Relaxed structures: F-43m ZnSe(110) on R-3 CaSnO3(01-12)

3 cells of ZnSe(110) on 2 of CaSnO3(01-12), with [001] along [2-1-10]; the film is strained by +0.1% and −2.5% in the plane and +1.2% along its normal. The learned potential PET-MAD placed the film on the substrate, for up to three pairs of terminations. DFT then relaxed up to 6 Å on each side of the interface, with the rest of the substrate held and the rest of the film rigid, and the same atoms of each slab alone.

The interface (20 Ca, 60 O, 30 Se, 20 Sn and 30 Zn atoms), relaxed in r2SCAN+rVV10:
160
Lattice="5.5036 0 0 0 11.9917 0 0 0 53.76" pbc="T T F"
O 0.618 4.533 7.351
O 0.618 10.529 7.351
O 1.688 1.416 7.626
Ca 2.605 3.558 7.631
O 1.688 7.412 7.626
Ca 2.605 9.554 7.631
Sn 0.044 0.306 8.002
Sn 0.044 6.302 8.002
O 4.342 1.908 8.426
O 4.342 7.904 8.426
O 3.803 5.287 8.684
O 3.803 11.283 8.684
Sn 2.728 0.902 9.383
Sn 2.728 6.898 9.383
Ca 5.462 3.626 9.498
Ca 5.462 9.621 9.498
O 0.954 5.937 9.813
O 0.954 11.932 9.813
O 2.104 2.862 9.934
O 2.104 8.858 9.934
O 3.431 0.979 11.321
O 3.431 6.974 11.321
O 4.548 3.858 11.601
O 4.548 9.854 11.601
Ca 5.483 0.103 11.804
Ca 5.483 6.099 11.804
Sn 2.749 2.901 11.882
Sn 2.749 8.897 11.882
O 1.628 4.468 12.579
O 1.628 10.464 12.579
O 1.124 1.834 12.754
O 1.124 7.83 12.754
Sn 0 3.411 13.441
Sn 0 9.407 13.441
Ca 2.752 0.2 13.574
Ca 2.752 6.196 13.574
O 3.713 2.445 13.732
O 3.713 8.441 13.732
O 4.838 5.351 13.991
O 4.838 11.347 13.991
O 0.666 3.477 15.383
O 0.666 9.473 15.383
O 1.79 0.387 15.642
O 1.79 6.383 15.642
Ca 2.752 2.633 15.801
Ca 2.752 8.628 15.801
Sn 0 5.417 15.934
Sn 0 11.413 15.934
O 4.379 0.999 16.621
O 4.379 6.994 16.621
O 3.876 4.36 16.796
O 3.876 10.355 16.796
Sn 2.752 5.937 17.483
Sn 2.752 11.932 17.483
Ca 0 2.726 17.616
Ca 0 8.721 17.616
O 0.962 4.971 17.774
O 0.962 10.967 17.774
O 2.086 1.881 18.033
O 2.086 7.877 18.033
O 3.418 0.007 19.425
O 3.418 6.003 19.425
O 4.542 2.913 19.684
O 4.542 8.909 19.684
Ca 0 5.158 19.843
Ca 0 11.154 19.843
Sn 2.752 1.947 19.976
Sn 2.752 7.943 19.976
O 1.628 3.524 20.663
O 1.628 9.52 20.663
O 1.124 0.89 20.838
O 1.124 6.886 20.838
Sn 5.492 2.462 21.506
Sn 0.01 8.459 21.54
Ca 2.756 5.252 21.629
Ca 2.776 11.235 21.636
O 3.706 1.491 21.795
O 3.71 7.511 21.831
O 4.847 4.432 22.051
O 4.849 10.375 22.123
O 0.64 2.511 23.412
O 0.683 8.489 23.494
O 1.788 5.49 23.669
O 1.805 11.418 23.688
Ca 2.682 1.687 23.827
Ca 2.816 7.7 23.91
Sn 0.019 4.465 23.984
Sn 0.04 10.44 24.07
O 4.403 0.073 24.683
O 3.875 3.381 24.709
O 4.389 6.032 24.773
O 3.933 9.432 24.967
Sn 2.734 4.892 25.426
Sn 2.764 11.066 25.5
O 1.043 3.843 25.692
Ca 5.441 1.858 25.773
Ca 0.133 7.774 25.789
O 1.143 9.927 25.849
O 2.018 0.93 26.096
O 1.971 6.529 26.333
Zn 2.578 1.616 27.843
Se 3.735 3.8 27.933
Se 4.13 11.7 28.012
Zn 2.455 6.067 28.16
Se 4.103 7.818 28.247
Zn 2.88 9.776 28.63
Se 1.159 1.802 29.923
Zn 5.173 3.772 29.91
Se 1.131 5.732 30.128
Se 1.16 9.788 30.237
Zn 5.324 11.815 30.159
Zn 5.328 7.743 30.278
Zn 2.456 1.818 32.04
Se 3.945 3.745 32.069
Zn 2.531 5.708 32.123
Se 3.902 11.821 32.126
Se 3.874 7.752 32.195
Zn 2.582 9.798 32.196
Se 1.159 1.776 34.144
Zn 5.277 3.775 34.144
Se 1.159 5.774 34.144
Zn 5.277 7.772 34.144
Se 1.159 9.771 34.144
Zn 5.277 11.77 34.144
Zn 2.525 1.777 36.163
Se 3.91 3.775 36.163
Zn 2.525 5.774 36.163
Se 3.91 7.772 36.163
Zn 2.525 9.771 36.163
Se 3.91 11.77 36.163
Se 1.159 1.776 38.183
Zn 5.277 3.775 38.183
Se 1.159 5.774 38.183
Zn 5.277 7.772 38.183
Se 1.159 9.771 38.183
Zn 5.277 11.77 38.183
Zn 2.525 1.777 40.203
Se 3.91 3.775 40.202
Zn 2.525 5.774 40.203
Se 3.91 7.772 40.202
Zn 2.525 9.771 40.203
Se 3.91 11.77 40.202
Se 1.176 1.782 42.239
Zn 5.289 3.781 42.194
Se 1.176 5.779 42.239
Zn 5.289 7.779 42.194
Se 1.176 9.777 42.239
Zn 5.289 11.776 42.194
Se 3.904 3.785 44.207
Se 3.904 7.782 44.207
Se 3.904 11.779 44.207
Zn 2.506 1.786 44.321
Zn 2.506 5.784 44.321
Zn 2.506 9.781 44.321
Zn 0.183 3.785 45.79
Zn 0.183 7.782 45.79
Zn 0.183 11.78 45.79
Se 1.293 1.786 46.425
Se 1.293 5.784 46.425
Se 1.293 9.781 46.425

The strained slab of F-43m ZnSe(110) alone (30 Se and 30 Zn atoms), relaxed in r2SCAN+rVV10:
60
Lattice="5.5036 0 0 0 11.9917 0 0 0 32" pbc="T T F"
Se 4.056 3.78 6.747
Se 4.057 7.776 6.747
Se 4.055 11.773 6.749
Zn 2.947 1.78 7.383
Zn 2.946 5.778 7.383
Zn 2.947 9.775 7.384
Zn 5.269 3.779 8.852
Zn 5.269 7.776 8.852
Zn 5.27 11.773 8.853
Se 1.164 1.779 8.967
Se 1.164 5.777 8.967
Se 1.164 9.774 8.967
Se 3.94 3.775 10.935
Se 3.94 7.771 10.936
Se 3.94 11.769 10.936
Zn 2.549 1.776 10.98
Zn 2.548 5.774 10.98
Zn 2.549 9.771 10.98
Se 1.168 1.77 12.972
Zn 5.286 3.769 12.972
Se 1.168 5.767 12.972
Zn 5.286 7.766 12.972
Se 1.168 9.765 12.972
Zn 5.286 11.763 12.972
Zn 2.534 1.77 14.992
Se 3.92 3.769 14.992
Zn 2.534 5.768 14.992
Se 3.92 7.766 14.992
Zn 2.534 9.765 14.992
Se 3.92 11.763 14.992
Se 1.168 1.77 17.011
Zn 5.286 3.769 17.011
Se 1.168 5.767 17.011
Zn 5.286 7.766 17.011
Se 1.168 9.765 17.011
Zn 5.286 11.763 17.011
Zn 2.534 1.77 19.031
Se 3.92 3.769 19.031
Zn 2.534 5.768 19.031
Se 3.92 7.766 19.031
Zn 2.534 9.765 19.031
Se 3.92 11.763 19.031
Zn 5.298 3.775 21.022
Zn 5.298 7.772 21.022
Zn 5.298 11.77 21.022
Se 1.186 1.776 21.067
Se 1.186 5.773 21.067
Se 1.186 9.77 21.067
Se 3.914 3.778 23.036
Se 3.914 7.776 23.036
Se 3.914 11.773 23.036
Zn 2.516 1.78 23.149
Zn 2.516 5.777 23.149
Zn 2.516 9.775 23.149
Zn 0.193 3.779 24.618
Zn 0.193 7.776 24.618
Zn 0.193 11.773 24.618
Se 1.303 1.78 25.253
Se 1.303 5.777 25.253
Se 1.303 9.774 25.253
